Relaxed structures: amorphous Sn31Ge28In22Ga19 oxide

A learned potential made each cell by melting and quenching, and DFT then relaxed it at 0 K.

A cell of the glass, with its volume free (Ga6Ge10In8O63Sn11), relaxed in r2SCAN+rVV10:
98
Lattice="10.7979 0 0 0 10.7979 0 0 0 10.7979" pbc="T T T"
O 6.562 2.569 0.143
O 1.012 4.203 0.227
O 9.217 5.453 0.183
O 0.467 7.773 0.214
Sn 4.234 9.49 0.218
O 4.679 0.564 0.736
O 5.77 8.351 0.723
O 3.523 4.122 0.832
O 9.693 2.767 0.94
Ge 7.45 8.728 0.942
In 5.591 4.284 1.143
O 10.574 10.372 1.071
Sn 8.011 1.666 1.227
O 8.795 7.578 1.528
O 7.633 10.284 1.681
O 2.546 1.672 1.852
O 6.565 6.14 1.881
Sn 1.942 3.674 1.977
O 2.801 9.147 2.032
Sn 0.777 9.029 2.098
O 7.517 3.74 2.235
Sn 8.485 5.503 2.194
Ge 4.28 1.032 2.441
O 5.067 2.55 2.734
O 10.332 5.044 2.666
O 5.244 10.386 3.02
O 7.611 1.434 3.193
O 2.22 5.248 3.166
Ga 1.62 1.174 3.421
O 4.371 7.01 3.42
O 0.399 10.647 3.434
O 0.162 7.758 3.532
O 1.009 2.893 3.644
Ge 6.172 6.564 3.631
Ga 7.049 10.419 3.625
Ga 6.588 3.008 3.746
O 5.473 4.745 3.79
O 6.756 8.303 3.754
In 3.97 8.972 3.864
O 3.284 0.665 4.047
O 7.956 6.031 4.131
Sn 0.474 5.755 4.208
O 8.782 9.902 4.252
Sn 3.727 5.456 4.584
In 8.687 7.931 4.714
O 2.041 9.33 4.995
Sn 10.235 0.102 5.177
O 3.097 3.674 5.358
O 2.093 6.423 5.377
O 6.551 0.096 5.486
O 7.03 2.816 5.525
O 1.192 1.179 5.643
O 5.484 6.443 5.582
Ga 1.228 3.066 5.727
O 10.791 4.386 5.738
O 10.215 6.816 5.787
O 4.338 9.318 5.971
Sn 2.985 0.036 6.055
Sn 1.094 8.037 6.108
O 9.252 1.437 6.204
O 10.355 9.344 6.418
Ge 7.544 1.121 6.525
O 4.262 1.432 6.683
O 7.577 7.983 6.69
Ge 3.685 3.048 6.98
Ge 6.502 6.604 6.981
Ga 6.638 3.682 7.086
O 7.606 5.247 7.316
In 5.857 9.555 7.283
O 4.927 4.195 7.377
In 9.856 5.38 7.402
O 2.007 3.098 7.572
O 7.664 10.496 7.768
O 1.466 7.469 7.909
O 2.239 10.353 7.851
O 6.901 2.09 7.954
In 9.012 8.99 8.104
O 5.47 7.342 8.207
O 3.075 5.582 8.731
O 10.057 3.89 8.789
O 9.718 7.014 8.754
Ga 2.31 0.836 9.194
O 10.642 9.8 9.162
O 5.118 10.194 9.181
O 3.671 2.111 9.266
Ge 4.421 6.436 9.41
Sn 1.578 8.663 9.402
In 5.656 1.348 9.589
In 2.627 3.887 9.692
O 0.736 1.565 9.833
O 3.461 7.835 10.078
O 8.268 8.48 10.138
O 5.571 5.411 10.163
Ge 10.355 0.347 10.325
O 8.67 0.791 10.292
O 2.378 10.18 10.43
Ge 10.125 3.9 10.506
Ge 9.571 7.225 10.56

A cell of the glass, with its volume free (Ga7Ge10In7O63Sn11), relaxed in r2SCAN+rVV10:
98
Lattice="10.615 0 0 0 10.615 0 0 0 10.615" pbc="T T T"
O 6.679 4.872 0.426
Sn 0.047 5.52 0.367
O 7.465 10.366 0.583
O 4.117 6.675 0.737
Ga 0.876 1.838 0.835
O 1.413 6.987 0.791
Sn 7.984 3.199 0.851
O 9.433 7.115 0.919
O 6.684 7.849 0.924
Sn 0.59 8.853 1.01
Ge 4.612 2.918 1.11
O 1.367 0.015 1.237
In 3.493 10.459 1.188
O 9.645 2.179 1.296
O 3.243 1.931 1.448
Sn 5.865 6.145 1.74
O 6.081 2.182 1.813
Ge 6.531 9.471 1.787
O 4.576 4.42 2.097
Ga 2.804 6.782 2.112
O 4.86 9.277 2.096
O 10.063 5.109 2.292
O 9.893 8.974 2.525
O 1.132 2.519 2.587
O 2.201 8.429 2.673
O 8.03 3.58 2.841
Sn 9.189 7.01 2.952
O 2.278 5.292 3.142
Sn 10.005 3.23 3.239
O 7.23 6.558 3.212
O 4.524 6.586 3.264
O 3.204 0.202 3.372
O 7.225 9.505 3.38
Ga 2.459 1.838 3.614
In 6.5 2.58 3.932
Ge 4.016 4.773 3.876
Ge 2.761 9.298 4.119
In 9.138 10.138 4.132
O 0.171 6.755 4.226
O 9.548 1.559 4.339
O 3.676 3.03 4.347
O 5.721 4.514 4.438
In 5.814 7.702 4.592
Ge 1.328 5.466 4.812
O 8.847 8.111 4.793
O 5.81 0.887 4.914
O 0.325 4.022 4.874
O 3.969 8.618 5.123
O 1.283 9.637 5.082
O 1.943 1.601 5.435
O 3.079 5.454 5.376
O 7.601 3.17 5.684
Ge 9.907 7.18 5.885
O 8.344 0.09 6.185
O 6.473 8.815 6.213
Ge 6.543 10.587 6.173
Ga 3.384 2.557 6.33
Ga 6.387 4.465 6.252
In 9.22 2.153 6.426
O 8.781 5.929 6.406
O 5.749 6.321 6.4
O 0.92 6.433 6.438
Ge 1.69 0.1 6.482
O 4.834 3.584 6.965
O 0.158 0.702 7.147
O 10.161 8.41 7.227
O 3.138 0.899 7.369
O 2.318 3.734 7.429
In 3.721 5.376 7.357
O 5.728 0.43 7.686
O 10.022 3.606 7.723
Ga 6.444 7.577 7.661
O 2.095 9.28 7.668
Ga 1.108 7.554 8.02
O 7.068 4.354 8.089
Sn 9.477 10.117 8.129
Sn 8.919 5.249 8.3
O 8.607 1.225 8.63
O 2.65 6.685 8.636
O 4.971 8.342 8.617
Sn 3.85 10.083 8.575
O 7.609 9.403 8.653
Sn 1.04 3.154 8.771
O 7.699 6.819 8.788
O 5.013 5.84 9.02
O 10.573 6.286 9.03
Sn 6.809 0.627 9.434
Ge 5.91 4.282 9.459
O 1.166 1.444 9.661
Ge 3.92 7.319 9.716
O 6.835 2.594 9.948
O 10.194 9.182 9.862
O 4.839 0.359 10.098
O 4.434 3.468 10.056
O 9.098 4.434 10.218
In 8.269 8.192 10.221
O 3.057 8.925 10.194
O 1.255 3.977 10.579

A cell of the glass, with its volume free (Ga7Ge10In9O66Sn11), relaxed in r2SCAN+rVV10:
103
Lattice="10.9892 0 0 0 10.9892 0 0 0 10.9892" pbc="T T T"
O 1.791 6.873 0.003
O 6.977 0.962 0.206
O 10.862 3.743 0.483
In 5.448 6.88 0.487
Ge 1.649 3.834 0.8
O 7.835 3.605 0.882
O 4.8 10.837 0.895
O 1.831 2.114 1.128
O 4.12 8.287 1.052
O 0.45 8.756 1.199
O 8.642 8.757 1.191
O 7.288 6.297 1.323
O 9.271 1.144 1.54
Ga 0.766 6.812 1.527
Ga 0.081 1.568 1.644
O 9.937 6.191 1.559
In 2.896 0.298 1.825
In 6.249 4.485 2.048
O 1.741 5.113 2.005
In 9.478 4.196 2.062
Ge 8.568 7.249 2.06
O 0.93 0.266 2.587
O 4.681 3.389 2.727
O 4.958 6.239 2.662
O 7.121 10.594 2.693
Ge 8.668 0.269 2.913
O 10.691 2.841 3.026
O 2.662 9.443 3.027
Sn 0.698 9.392 3.226
In 4.001 7.984 3.348
O 4.059 0.708 3.436
In 3.403 4.981 3.416
O 0.376 7.433 3.361
O 7.957 4.386 3.51
O 9.756 10.041 3.656
Ga 5.656 10.885 3.687
O 8.398 7.232 3.849
O 2.35 3.159 3.898
O 5.479 9.147 4.334
O 2.72 6.632 4.404
O 8.773 1.198 4.515
Sn 4.153 2.421 4.504
O 6.067 1.611 4.551
Sn 0.587 3.122 4.796
O 10.584 4.954 4.81
Sn 8.583 5.425 5.108
O 4.557 4.27 5.273
In 0.844 6.718 5.306
In 7.015 8.168 5.308
O 0.675 9.51 5.335
Sn 10.011 10.818 5.639
O 0.34 1.362 5.707
Sn 7.451 1.89 5.89
O 6.888 6.171 5.886
O 8.239 9.745 6.005
O 3.298 1.449 6.052
O 7.968 3.727 6.393
O 4.521 7.199 6.358
O 1.464 3.668 6.535
Ga 5.107 5.482 6.49
O 9.587 6.703 6.519
O 3.704 9.764 6.943
O 6.07 0.79 7.087
O 1.651 7.573 7.062
O 8.746 1.005 7.224
Sn 1.576 9.6 7.209
Ge 1.965 2.131 7.306
O 6.332 8.745 7.504
O 10.624 10.269 7.539
Ga 4.133 0.634 7.623
Ge 4.599 8.391 7.592
Sn 7.388 10.413 7.74
O 2.13 0.388 7.987
O 5.665 4.716 8.072
Ga 7.357 4.095 8.176
O 3.524 2.489 8.265
Ge 9.541 6.521 8.286
O 0.45 2.2 8.419
O 3.349 5.598 8.376
O 8.878 4.917 8.772
O 0.168 5.918 8.776
Sn 10.187 0.655 8.933
Sn 1.993 6.84 9.049
O 6.894 2.687 9.226
O 8.814 7.765 9.198
O 3.885 8.223 9.231
O 1.098 8.762 9.157
O 4.912 10.888 9.328
In 10.841 3.915 9.362
O 8.416 10.438 9.426
Sn 4.119 4.054 9.459
O 9.434 2.226 9.921
O 2.112 4.133 10.142
O 6.168 8.67 10.462
Ga 8.018 8.887 10.462
O 0.058 0.015 10.613
Ge 5.306 1.061 10.682
Ge 7.865 2.353 10.663
Ge 4.388 9.431 10.686
Ge 1.044 9.544 10.733
O 4.422 2.502 10.806
O 2.658 10.211 10.909
O 5.134 4.969 10.969

A cell of the glass, with its volume free (Ga7Ge10In7O63Sn11), relaxed in r2SCAN+rVV10:
98
Lattice="10.7224 0 0 0 10.7224 0 0 0 10.7224" pbc="T T T"
Ge 6.724 0.076 0.046
Ge 10.256 8.091 0.139
Sn 4.78 3.352 0.176
Sn 4.105 6.752 0.578
O 8.517 8.079 0.574
Ga 2.198 0.725 0.661
O 0.292 0.786 0.731
O 7.992 1.001 0.838
O 3.026 2.381 0.887
Sn 7.74 3.12 1.082
O 6.405 9.44 1.077
O 0.342 3.602 1.238
O 3.651 4.877 1.181
O 8.075 5.034 1.29
O 6.097 6.835 1.27
O 0.354 8.361 1.623
O 5.879 3.263 1.855
Sn 2.124 3.878 1.973
O 2.64 10.475 2.121
Sn 9.698 0.835 2.157
Ga 7.778 8.613 2.228
O 3.541 7.652 2.329
Ge 7.055 5.78 2.527
O 8.708 2.402 2.893
O 8.705 10.052 3.041
O 1.572 5.447 3.077
O 8.244 7.033 3.118
In 1.498 7.528 3.124
O 6.365 8.924 3.537
Ga 4.885 7.783 3.617
Ge 2.104 10.665 3.724
O 2.628 3.12 3.779
O 5.695 6.125 3.762
O 0.424 0.732 3.887
O 7.822 4.732 3.93
O 6.349 1.372 4.21
Ga 7.487 2.899 4.421
Ga 9.286 6.097 4.438
O 10.615 7.366 4.542
O 1.793 9.144 4.494
Sn 7.25 10.401 4.499
O 3.457 0.568 4.66
O 10.383 4.547 4.723
Sn 4.247 2.432 5.028
O 5.793 3.609 5.011
Sn 1.766 4.719 5.002
O 2.596 6.526 5.228
O 4.405 8.249 5.336
O 8.848 0.355 5.593
In 6.529 5.43 5.643
Ge 10.526 0.859 5.657
O 0.345 2.403 6.126
O 8.414 3.07 6.144
O 3.279 3.837 6.105
In 0.393 8.545 6.145
O 8.483 6.085 6.161
O 6.523 9.924 6.288
In 4.313 10.058 6.339
Ge 10.038 3.882 6.391
Ge 3.562 7.104 6.597
O 4.321 1.425 6.804
O 0.691 10.527 6.752
O 0.91 4.654 6.877
O 5.288 6.54 7.045
O 9.067 8.747 7.091
O 2.961 8.625 7.415
O 6.632 4.421 7.647
O 0.505 7.156 7.647
Sn 7.998 10.357 7.617
O 2.952 6.025 7.926
O 6.703 1.389 8.032
In 2.478 3.661 7.999
In 9.146 6.835 8.03
O 9.219 1.111 8.23
O 9.511 4.294 8.165
Sn 7.923 2.949 8.412
O 4.651 10.274 8.429
Ge 4.972 1.291 8.524
Ge 5.906 5.73 8.551
In 0.343 0.364 9.022
O 1.077 2.349 9.022
O 4.1 2.784 9.032
Ge 1.514 6.517 8.965
O 7.254 6.783 9.068
Ga 3.405 9.084 9.259
O 7.265 9.749 9.413
O 10.342 9.244 9.566
O 1.669 4.853 9.661
O 2.32 10.526 9.801
O 4.842 5.338 9.86
O 10.45 6.525 9.944
O 6.664 3.334 10.039
Sn 0.04 3.77 10.01
O 4.874 8.086 9.986
O 2.398 7.546 10.159
O 9.054 2.906 10.251
O 5.322 1.07 10.425
Ga 6.768 8.033 10.425

A cell of the glass, with its volume free (Ga6Ge10In8O63Sn11), relaxed in r2SCAN+rVV10:
98
Lattice="10.8689 0 0 0 10.8689 0 0 0 10.8689" pbc="T T T"
In 7.441 4.483 0.068
Sn 7.518 8.035 0.119
Ga 1.352 2.809 0.327
O 9.55 5.479 0.409
O 3.138 3.176 0.462
O 1.289 9.04 0.642
O 5.792 3.237 0.802
O 3.913 5.687 0.831
Ge 8.854 1.156 0.904
O 1.147 1.118 1.066
Ge 5.804 1.521 1.281
O 1.126 6.628 1.336
Sn 2.983 7.478 1.435
O 9.117 8.24 1.398
O 7.265 0.567 1.463
O 4.049 9.339 1.557
O 0.538 3.766 1.728
Ga 4.21 4.068 1.777
Ge 9.846 4.556 1.884
O 6.711 8.237 2.005
O 8.138 4.099 2.102
Sn 0.13 8.369 2.137
O 9.661 1.721 2.324
O 4.792 1.702 2.674
Ga 0.515 1.203 2.846
Ga 5.175 8.621 2.912
O 4.154 7.115 3.059
Ga 8.178 8.1 3.137
O 3.032 4.448 3.189
O 5.532 4.632 3.173
O 0.063 10.235 3.19
O 1.857 8.311 3.258
O 2.295 0.458 3.412
O 10.22 5.375 3.386
Ga 7.258 4.646 3.656
O 10.004 7.918 3.914
O 7.739 6.505 3.963
In 1.181 4.677 4.07
O 5.49 9.943 4.073
Sn 4.184 0.599 4.223
Ge 1.674 9.816 4.2
O 0.803 2.517 4.4
O 8.155 9.471 4.445
Sn 4.271 5.547 4.476
O 8.048 4.258 5.242
O 3.482 2.269 5.257
Sn 9.206 5.913 5.256
Ge 9.735 9.206 5.332
O 2.532 5.678 5.406
O 5.215 7.067 5.43
O 3.077 10.06 5.388
O 5.742 1.184 5.472
O 0.572 9.674 5.631
Ge 1.824 2.255 5.837
O 0.054 5.268 5.907
In 6.759 10.231 5.888
O 5.053 4.269 6.025
O 9.874 7.751 6.401
Ge 5.09 2.514 6.493
O 8.853 10.173 6.667
Ge 4.598 7.842 6.87
O 1.32 1.041 6.985
O 1.524 3.507 7.128
O 8.041 6.332 7.082
In 1.598 5.981 7.211
O 2.835 7.927 7.219
O 5.386 9.369 7.157
O 6.675 2.822 7.331
In 2.124 9.943 7.345
In 6.488 4.977 7.496
O 4.079 1.839 7.75
Ge 9.267 7.199 7.989
O 5.207 6.666 8.073
O 9.964 1.758 8.165
Ge 0.729 2.457 8.361
Sn 8.124 2.442 8.639
O 10.762 6.518 8.561
Sn 9.278 10.436 8.641
O 7.58 0.544 8.706
O 0.349 9.923 8.682
O 8.054 4.396 8.922
O 2.396 5.62 9.14
O 5.183 4.28 9.226
O 8.734 8.401 9.188
O 2.93 10.225 9.374
O 1.757 1.614 9.544
In 4.109 2.505 9.638
O 0.398 3.649 9.747
Sn 4.323 5.998 9.763
O 6.396 9.358 10.136
In 0.607 5.697 10.336
O 3.727 7.828 10.373
Sn 1.161 10.652 10.412
Sn 4.518 9.705 10.455
O 6.598 6.344 10.59
O 9.75 0.008 10.695
O 8.418 2.493 10.695
O 4.894 0.841 10.767

A cell of the glass, with its volume free (Ga8Ge10In8O66Sn11), relaxed in r2SCAN+rVV10:
103
Lattice="11.0809 0 0 0 11.0809 0 0 0 11.0809" pbc="T T T"
O 2.592 2.105 0.114
O 5.289 4.344 0.226
O 0.915 10.578 0.278
Ge 2.457 9.703 0.41
O 8.167 4.093 0.828
O 2.038 8.108 0.888
O 6.334 9.301 1.117
O 6.317 1.75 1.299
O 6.769 6.334 1.524
O 3.536 10.562 1.465
Ga 0.864 4.501 1.684
O 2.583 5.157 1.658
In 0.401 0.965 1.753
Ga 8.382 5.446 2.045
O 8.974 7.242 2.177
O 1.032 2.808 2.352
In 3.006 7.143 2.383
O 10.331 4.954 2.49
O 9.693 0.559 2.575
Sn 6.996 8.151 2.566
Ge 5.615 1.679 2.883
O 4.941 7.648 3.185
O 3.846 1.899 3.257
Ga 10.352 7.348 3.349
Sn 3.546 10.872 3.371
O 5.544 0.003 3.511
O 1.132 7.093 3.546
O 1.627 0.39 3.593
O 10.441 9.159 3.594
O 7.778 9.735 3.757
O 6.462 2.792 3.856
O 8.294 4.809 3.913
Ge 9.346 10.641 3.933
O 2.932 9.044 3.958
In 1.957 2.529 4.18
Ge 10.187 4.429 4.215
O 7.339 7.382 4.399
O 1.024 4.433 4.465
In 1.046 9.557 4.735
O 10.13 2.778 4.773
Ga 4.427 8.131 4.912
O 8.258 0.752 4.973
O 10.2 6.106 4.954
Ge 7.448 5.85 5.117
O 5.862 4.978 5.252
O 3.196 6.557 5.269
Sn 1.17 6.198 5.428
O 10.586 10.92 5.368
In 6.646 10.546 5.514
Sn 5.849 2.995 5.713
O 4.736 9.689 5.849
O 3.748 3.904 5.853
Ge 9.051 1.968 5.984
O 5.381 1.136 6.199
O 1.698 2.147 6.22
O 0.609 7.976 6.213
O 7.923 3.294 6.263
Ge 4.413 5.623 6.255
O 5.421 7.145 6.269
O 2.004 10.387 6.45
O 7.879 6.035 6.838
Sn 0.579 0.587 6.97
O 7.547 9.155 7.004
Ga 2.396 3.623 7.118
O 1.161 5.078 7.207
O 10.077 1.715 7.383
O 7.572 0.779 7.582
O 5.811 3.352 7.713
In 3.597 9.837 7.69
O 3.954 5.578 7.934
Sn 6.707 7.477 7.857
Ge 0.553 8.368 7.953
In 7.708 4.278 8.166
O 10.883 9.941 8.192
O 3.723 0.801 8.276
Sn 5.737 1.372 8.292
O 2.271 8.219 8.36
O 4.886 8.305 8.522
Sn 7.99 10.217 8.703
O 10.744 7.149 8.832
O 1.184 0.867 8.943
O 2.536 3.276 8.895
O 9.732 4.311 8.933
Ga 3.513 6.961 9.131
Sn 0.433 5.361 9.155
O 6.757 5.852 9.22
O 6.105 10.732 9.376
Ge 2.729 1.608 9.525
O 7.326 8.424 9.575
O 7.623 2.754 9.855
Ga 10.853 0.1 9.963
O 5.009 2.133 10.005
O 2.241 5.796 9.95
O 3.534 9.833 10.099
O 9.14 10.707 10.149
Sn 5.48 9.114 10.446
Sn 9.5 3.294 10.686
O 4.614 7.155 10.771
In 3.195 4.143 10.918
Ga 6.083 6.013 10.943
O 10.573 1.718 11.012
Ge 6.249 2.847 11.027
O 0.115 4.504 11.023
